Relaxed point defects in NaAg8Al4 (I4/mmm)

Each is one defect in a periodic cell, named by the atoms that it adds and removes. Nearby atoms may have rearranged, and its site needn't be the most stable one. Unless it was free, the lattice is the bulk crystal's, which may come from another functional.

One Al vacancy (Ag32Al15Na4), relaxed in r2SCAN:
51
Lattice="9.2376 0 -5.3611 0 -9.2376 -5.3611 -9.2376 0 -5.3611" pbc="T T T"
Ag -2.001 -9.219 -13.399
Ag 2.062 -9.183 -13.436
Ag 0.055 -7.176 -13.436
Al 2.341 -6.896 -12.18
Al -2.309 -6.928 -12.063
Na -9.219 -9.219 -10.709
Ag -3.151 -9.231 -10.723
Na 0.022 -9.216 -10.737
Ag -4.674 -6.681 -10.689
Ag 4.616 -6.654 -10.735
Ag 0.001 -6.062 -10.726
Ag -2.618 -4.637 -10.726
Ag 2.584 -4.621 -10.735
Ag -0.012 -3.149 -10.71
Al -2.328 -6.928 -9.386
Al 2.309 -6.928 -9.382
Al 6.947 -6.929 -9.378
Al -2.309 -2.309 -9.382
Al 2.309 -2.291 -9.378
Na -4.637 -4.637 -8.055
Ag -1.47 -4.607 -8.054
Ag -4.607 -1.47 -8.054
Ag 2.035 -9.235 -8.029
Ag -4.615 -7.829 -8.032
Ag 4.618 -7.795 -8.038
Ag 0.003 -7.203 -8.029
Ag -7.829 -4.615 -8.032
Ag 1.443 -4.62 -8.038
Na 4.597 -4.64 -8.027
Ag 7.77 -4.625 -8.041
Ag 0.019 -2.001 -8.038
Ag 4.612 -1.468 -8.041
Al -2.309 -6.928 -6.701
Al -6.928 -2.309 -6.701
Al -2.3 -2.3 -6.705
Al 2.309 -2.309 -6.701
Al 6.919 -2.319 -6.698
Al 2.278 -6.96 -6.583
Ag -0.004 -6.028 -5.371
Ag -2.594 -4.615 -5.365
Ag 0.006 -3.151 -5.362
Ag -4.615 -2.594 -5.365
Ag 4.6 -2.618 -5.365
Ag -6.028 -0.004 -5.371
Ag 3.176 0.001 -5.365
Ag 2.557 -4.674 -5.328
Ag 6.089 -0.012 -5.349
Al -2.309 -2.309 -4.021
Al 2.31 -2.328 -4.025
Ag -0.004 -2.025 -2.676
Ag -2.025 -0.004 -2.676
